Relaxed surfaces of Ca2BeSi2O7 (P-421m)

Miller indices refer to the conventional cell with roughly a = 7.4 Å, c = 5.0 Å. A slab's termination, or an adsorbate's site, needn't be the most stable one. Unless it was free, the lattice is the bulk crystal's, which may come from another functional.

A (001) slab (10 Be, 20 Ca, 70 O and 20 Si atoms), relaxed in r2SCAN+rVV10 with the first 46 atoms held:
120
Lattice="7.3916 0 0 0 7.3916 0 0 0 39.7119" pbc="T T F"
Si 4.787 1.091 15.093
Si 2.605 6.301 15.093
O 3.696 0 15.723
O 6.176 0.637 15.803
O 4.332 2.481 15.803
O 3.059 4.911 15.803
O 1.215 6.755 15.803
O 1.037 2.659 16.295
O 6.355 4.732 16.295
Ca 6.181 2.485 17.316
Ca 1.211 4.907 17.316
Ca 2.485 1.211 17.434
Ca 4.907 6.181 17.434
O 4.732 1.037 18.455
O 2.659 6.355 18.455
O 0.637 1.215 18.947
O 2.481 3.059 18.947
O 4.911 4.332 18.947
O 6.755 6.176 18.947
O 0 3.696 19.027
Si 1.091 2.605 19.657
Si 6.301 4.787 19.657
Be 0 0 19.856
Be 3.696 3.696 19.856
Si 4.787 1.091 20.055
Si 2.605 6.301 20.055
O 3.696 0 20.685
O 6.176 0.637 20.765
O 4.332 2.481 20.765
O 3.059 4.911 20.765
O 1.215 6.755 20.765
O 1.037 2.659 21.257
O 6.355 4.732 21.257
Ca 6.181 2.485 22.278
Ca 1.211 4.907 22.278
Ca 2.485 1.211 22.396
Ca 4.907 6.181 22.396
O 4.732 1.037 23.417
O 2.659 6.355 23.417
O 0.637 1.215 23.909
O 2.481 3.059 23.909
O 4.911 4.332 23.909
O 6.755 6.176 23.909
O 0 3.696 23.989
Si 1.091 2.605 24.619
Si 6.301 4.787 24.619
Ca 2.541 1.155 7.895
Ca 4.851 6.237 7.895
O 4.699 1.003 8.503
O 2.693 6.389 8.503
O 0.707 1.187 9.074
O 2.508 2.989 9.074
O 0 3.696 9.104
O 4.883 4.403 9.074
O 6.685 6.204 9.074
Si 1.051 2.645 9.74
Si 6.341 4.747 9.74
Be 0 0 9.95
Be 3.696 3.696 9.95
Si 4.811 1.115 10.114
Si 2.581 6.277 10.114
O 3.696 0 10.714
O 6.186 0.662 10.834
O 4.358 2.491 10.834
O 3.034 4.901 10.834
O 1.205 6.73 10.834
O 1.028 2.668 11.348
O 6.363 4.724 11.348
Ca 6.19 2.494 12.362
Ca 1.202 4.898 12.362
Ca 2.483 1.213 12.466
Ca 4.909 6.179 12.466
O 4.731 1.035 13.492
O 2.661 6.356 13.492
O 0.637 1.214 13.986
O 2.482 3.059 13.986
O 4.91 4.332 13.986
O 6.755 6.178 13.986
O 0 3.696 14.073
Si 1.092 2.604 14.697
Si 6.3 4.788 14.697
Be 0 0 14.895
Be 3.696 3.696 14.895
Be 0 0 24.817
Be 3.696 3.696 24.817
Si 4.788 1.092 25.015
Si 2.604 6.3 25.015
O 3.696 0 25.639
O 6.178 0.637 25.725
O 4.332 2.482 25.725
O 3.059 4.91 25.725
O 1.214 6.755 25.725
O 1.035 2.661 26.22
O 6.356 4.731 26.22
Ca 6.179 2.483 27.246
Ca 1.213 4.909 27.246
Ca 2.494 1.202 27.35
Ca 4.898 6.19 27.35
O 4.724 1.028 28.364
O 2.668 6.363 28.364
O 0.662 1.205 28.878
O 2.491 3.034 28.878
O 4.901 4.358 28.878
O 6.73 6.186 28.878
O 0 3.696 28.998
Si 1.115 2.581 29.598
Si 6.277 4.811 29.598
Be 0 0 29.762
Be 3.696 3.696 29.762
Si 4.747 1.051 29.972
Si 2.645 6.341 29.972
O 3.696 0 30.608
O 6.204 0.707 30.638
O 4.403 2.508 30.638
O 2.989 4.883 30.638
O 1.187 6.685 30.638
O 1.003 2.693 31.209
O 6.389 4.699 31.209
Ca 6.237 2.541 31.817
Ca 1.155 4.851 31.817
